Relaxed surfaces of Ni13Si2Pt8B6 (Fm-3m)

Miller indices refer to the conventional cell with roughly a = 11.0 Å. A slab's termination, or an adsorbate's site, needn't be the most stable one. Unless it was free, the lattice is the bulk crystal's, which may come from another functional.

A (111) slab (12 B, 26 Ni, 16 Pt and 4 Si atoms), relaxed in r2SCAN:
58
Lattice="7.6921 0 0 -3.8461 6.6616 0 0 0 25.1995" pbc="T T F"
Pt 1.87 1.08 7.209
Pt 5.822 1.08 7.209
Pt 3.846 4.503 7.209
Ni -1.232 3.73 7.486
Ni 1.232 3.73 7.486
Ni 0 5.864 7.486
Si 3.846 2.221 7.638
B 0 2.099 7.726
B -2.028 5.612 7.726
B 2.028 5.612 7.726
Pt 0 0 8.891
Ni -1.246 2.277 9.477
Ni 1.246 2.277 9.477
Ni -2.498 4.444 9.477
Ni 0 4.441 9.536
Ni 2.498 4.444 9.477
Ni -1.251 6.603 9.477
Ni 1.251 6.603 9.477
Pt 3.846 2.221 10.046
B 3.846 0.071 11.08
B 1.984 3.296 11.08
B 5.708 3.296 11.08
Si 0 0 11.226
Ni 0 2.985 11.571
Ni -1.261 5.169 11.571
Ni 1.261 5.169 11.571
Pt 1.948 1.125 11.774
Pt 5.744 1.125 11.774
Pt 3.846 4.412 11.774
Pt 3.846 0.025 13.424
Pt 1.945 3.318 13.424
Pt 5.747 3.318 13.424
Ni 0 1.456 13.625
Ni -2.585 5.934 13.625
Ni 2.585 5.934 13.625
Si 0 4.441 13.985
B 1.984 1.146 14.119
B 5.708 1.146 14.119
B 3.846 4.37 14.119
Pt 3.846 2.221 15.149
Ni 0 0 15.661
Ni -1.247 2.165 15.721
Ni 1.247 2.165 15.721
Ni -2.594 4.5 15.721
Ni 2.594 4.5 15.721
Ni -1.348 6.659 15.721
Ni 1.348 6.659 15.721
Pt 0 4.441 16.319
B 0 2.343 17.474
B -1.817 5.49 17.474
B 1.817 5.49 17.474
Si 3.846 2.221 17.556
Ni 1.232 0.711 17.711
Ni 6.46 0.711 17.711
Ni 3.846 5.239 17.711
Pt -1.872 3.36 17.992
Pt 1.872 3.36 17.992
Pt 0 6.603 17.992

A (111) slab with H2O added as an adsorbate (12 B, 2 H, 26 Ni, 1 O, 16 Pt and 4 Si atoms, net moment 0.6 μB), relaxed in r2SCAN with the first 29 atoms held:
61
Lattice="7.6921 0 0 -3.8461 6.6616 0 0 0 25.1995" pbc="T T F"
Pt 1.869 1.079 5.959
Pt 5.823 1.079 5.959
Pt 3.846 4.503 5.959
Ni -1.232 3.73 6.236
Ni 1.232 3.73 6.236
Ni 0 5.864 6.236
Si 3.846 2.221 6.386
B 0 2.099 6.476
B -2.028 5.612 6.476
B 2.028 5.612 6.476
Pt 0 0 7.643
Ni -1.246 2.277 8.227
Ni 1.246 2.277 8.227
Ni -2.497 4.444 8.227
Ni 2.497 4.444 8.227
Ni -1.251 6.603 8.227
Ni 1.251 6.603 8.227
Ni 0 4.441 8.286
Pt 3.846 2.221 8.794
B 3.846 0.07 9.83
B 1.984 3.296 9.83
B 5.708 3.296 9.83
Si 0 0 9.979
Ni 0 2.985 10.321
Ni -1.261 5.169 10.321
Ni 1.261 5.169 10.321
Pt 1.949 1.125 10.523
Pt 5.743 1.125 10.523
Pt 3.846 4.411 10.523
Pt 3.849 0.027 12.181
Pt 1.945 3.318 12.171
Pt 5.747 3.315 12.18
Ni -0.009 1.458 12.379
Ni -2.599 5.942 12.368
Ni 2.579 5.941 12.379
Si 0.001 4.44 12.735
B 5.707 1.146 12.889
B 1.986 1.153 12.858
B 3.841 4.365 12.858
Pt 3.842 2.223 13.909
Ni 7.667 0.015 14.434
Ni 2.483 0.003 14.454
Ni 5.188 0.011 14.509
Ni 1.235 2.173 14.456
Ni 6.431 2.164 14.508
Ni 2.582 4.506 14.456
Ni 5.085 4.511 14.453
Pt -0.018 4.452 15.064
B -0.006 2.381 16.192
B -1.843 5.506 16.231
B 1.782 5.478 16.195
Si 3.819 2.237 16.322
Ni 1.241 0.74 16.428
Ni 3.826 5.217 16.428
Ni 6.448 0.719 16.601
Pt -1.896 3.39 16.739
Pt -0.037 6.609 16.74
Pt 1.846 3.376 16.754
O 6.711 0.584 18.687
H -0.128 1.005 18.867
H 2.988 6.306 18.881

A (111) slab with H2O added as an adsorbate (12 B, 2 H, 26 Ni, 1 O, 16 Pt and 4 Si atoms, net moment 0.1 μB), relaxed in r2SCAN with the first 29 atoms held:
61
Lattice="7.6921 0 0 -3.8461 6.6616 0 0 0 25.1995" pbc="T T F"
Pt 1.869 1.079 5.959
Pt 5.823 1.079 5.959
Pt 3.846 4.503 5.959
Ni -1.232 3.73 6.236
Ni 1.232 3.73 6.236
Ni 0 5.864 6.236
Si 3.846 2.221 6.386
B 0 2.099 6.476
B -2.028 5.612 6.476
B 2.028 5.612 6.476
Pt 0 0 7.643
Ni -1.246 2.277 8.227
Ni 1.246 2.277 8.227
Ni -2.497 4.444 8.227
Ni 2.497 4.444 8.227
Ni -1.251 6.603 8.227
Ni 1.251 6.603 8.227
Ni 0 4.441 8.286
Pt 3.846 2.221 8.794
B 3.846 0.07 9.83
B 1.984 3.296 9.83
B 5.708 3.296 9.83
Si 0 0 9.979
Ni 0 2.985 10.321
Ni -1.261 5.169 10.321
Ni 1.261 5.169 10.321
Pt 1.949 1.125 10.523
Pt 5.743 1.125 10.523
Pt 3.846 4.411 10.523
Pt 3.846 0.021 12.175
Pt 1.931 3.322 12.17
Pt 5.762 3.322 12.17
Ni 0 1.445 12.375
Ni -2.578 5.932 12.382
Ni 2.578 5.932 12.382
Si 0 4.449 12.769
B 1.995 1.135 12.875
B 5.697 1.135 12.875
B 3.846 4.366 12.862
Pt 3.846 2.231 13.87
Ni 0 0.002 14.416
Ni 2.532 0 14.512
Ni 5.16 0 14.512
Ni 1.244 2.151 14.463
Ni 6.449 2.151 14.463
Ni -2.594 4.508 14.462
Ni 2.594 4.508 14.462
Pt 0 4.42 15.096
B 0 2.34 16.23
B -1.83 5.478 16.21
B 1.83 5.478 16.21
Si 3.846 2.112 16.261
Ni 1.225 0.711 16.475
Ni 6.467 0.711 16.475
Ni 3.846 5.233 16.46
Pt -1.913 3.326 16.714
Pt 1.913 3.326 16.714
Pt 0 6.544 16.827
H -0.767 5.061 19.055
H 0.767 5.061 19.055
O 0 5.65 19.091

A (111) slab with NH3 added as an adsorbate (12 B, 3 H, 1 N, 26 Ni, 16 Pt and 4 Si atoms, net moment 0.5 μB), relaxed in r2SCAN with the first 29 atoms held:
62
Lattice="7.6921 0 0 -3.8461 6.6616 0 0 0 25.1995" pbc="T T F"
Pt 1.869 1.079 5.959
Pt 5.823 1.079 5.959
Pt 3.846 4.503 5.959
Ni -1.232 3.73 6.236
Ni 1.232 3.73 6.236
Ni 0 5.864 6.236
Si 3.846 2.221 6.386
B 0 2.099 6.476
B -2.028 5.612 6.476
B 2.028 5.612 6.476
Pt 0 0 7.643
Ni -1.246 2.277 8.227
Ni 1.246 2.277 8.227
Ni -2.497 4.444 8.227
Ni 2.497 4.444 8.227
Ni -1.251 6.603 8.227
Ni 1.251 6.603 8.227
Ni 0 4.441 8.286
Pt 3.846 2.221 8.794
B 3.846 0.07 9.83
B 1.984 3.296 9.83
B 5.708 3.296 9.83
Si 0 0 9.979
Ni 0 2.985 10.321
Ni -1.261 5.169 10.321
Ni 1.261 5.169 10.321
Pt 1.949 1.125 10.523
Pt 5.743 1.125 10.523
Pt 3.846 4.411 10.523
Pt 3.844 0.035 12.184
Pt 1.952 3.311 12.185
Pt 5.741 3.315 12.174
Ni 0.011 1.458 12.378
Ni -2.578 5.942 12.378
Ni 2.602 5.943 12.364
Si -0.001 4.441 12.704
B 1.985 1.146 12.889
B 5.707 1.154 12.854
B 3.853 4.366 12.854
Pt 3.851 2.223 13.925
Ni 0.027 0.015 14.439
Ni 5.217 0.005 14.449
Ni 2.613 4.516 14.449
Ni 2.502 0.013 14.51
Ni -1.232 2.172 14.454
Ni 1.262 2.16 14.51
Ni -2.581 4.508 14.454
Pt 0.027 4.456 15.037
B 0.012 2.374 16.182
B -1.784 5.485 16.181
B 1.841 5.504 16.234
Si 3.891 2.246 16.344
Ni 6.443 0.742 16.43
Ni 3.864 5.209 16.43
Ni 1.229 0.709 16.628
Pt -1.824 3.388 16.748
Pt 1.896 3.39 16.731
Pt 0.038 6.608 16.731
N 1.009 0.581 18.621
H 0.163 1.043 18.938
H -2.849 6.278 18.937
H 1.809 1.049 19.035

A (111) slab with NH3 added as an adsorbate (12 B, 3 H, 1 N, 26 Ni, 16 Pt and 4 Si atoms, net moment 0.2 μB), relaxed in r2SCAN with the first 29 atoms held:
62
Lattice="7.6921 0 0 -3.8461 6.6616 0 0 0 25.1995" pbc="T T F"
Pt 1.869 1.079 5.959
Pt 5.823 1.079 5.959
Pt 3.846 4.503 5.959
Ni -1.232 3.73 6.236
Ni 1.232 3.73 6.236
Ni 0 5.864 6.236
Si 3.846 2.221 6.386
B 0 2.099 6.476
B -2.028 5.612 6.476
B 2.028 5.612 6.476
Pt 0 0 7.643
Ni -1.246 2.277 8.227
Ni 1.246 2.277 8.227
Ni -2.497 4.444 8.227
Ni 2.497 4.444 8.227
Ni -1.251 6.603 8.227
Ni 1.251 6.603 8.227
Ni 0 4.441 8.286
Pt 3.846 2.221 8.794
B 3.846 0.07 9.83
B 1.984 3.296 9.83
B 5.708 3.296 9.83
Si 0 0 9.979
Ni 0 2.985 10.321
Ni -1.261 5.169 10.321
Ni 1.261 5.169 10.321
Pt 1.949 1.125 10.523
Pt 5.743 1.125 10.523
Pt 3.846 4.411 10.523
Pt 3.85 0.003 12.17
Pt 1.928 3.333 12.171
Pt 5.759 3.325 12.17
Ni -0.002 1.46 12.381
Ni -2.583 5.931 12.38
Ni 2.592 5.938 12.378
Si -0.008 4.437 12.806
B 1.99 1.149 12.865
B 5.713 1.161 12.876
B 3.861 4.368 12.876
Pt 3.844 2.219 13.857
Ni 3.842 6.659 14.413
Ni 5.202 0.002 14.47
Ni -1.256 2.201 14.51
Ni 1.243 2.166 14.462
Ni -2.569 4.474 14.508
Ni 2.603 4.504 14.47
Ni -1.349 6.656 14.462
Pt 0.016 4.45 15.129
B 0.018 2.342 16.223
Si 3.898 2.25 16.233
B -1.808 5.506 16.221
B 1.819 5.491 16.235
Ni 1.239 0.715 16.457
Ni 6.468 0.7 16.472
Ni 3.841 5.251 16.471
Pt 1.919 3.345 16.741
Pt 0.01 6.651 16.74
Pt -1.839 3.378 16.821
N -1.853 3.401 19.039
H -1.116 2.804 19.393
H 4.945 3.068 19.377
H -1.705 4.349 19.364
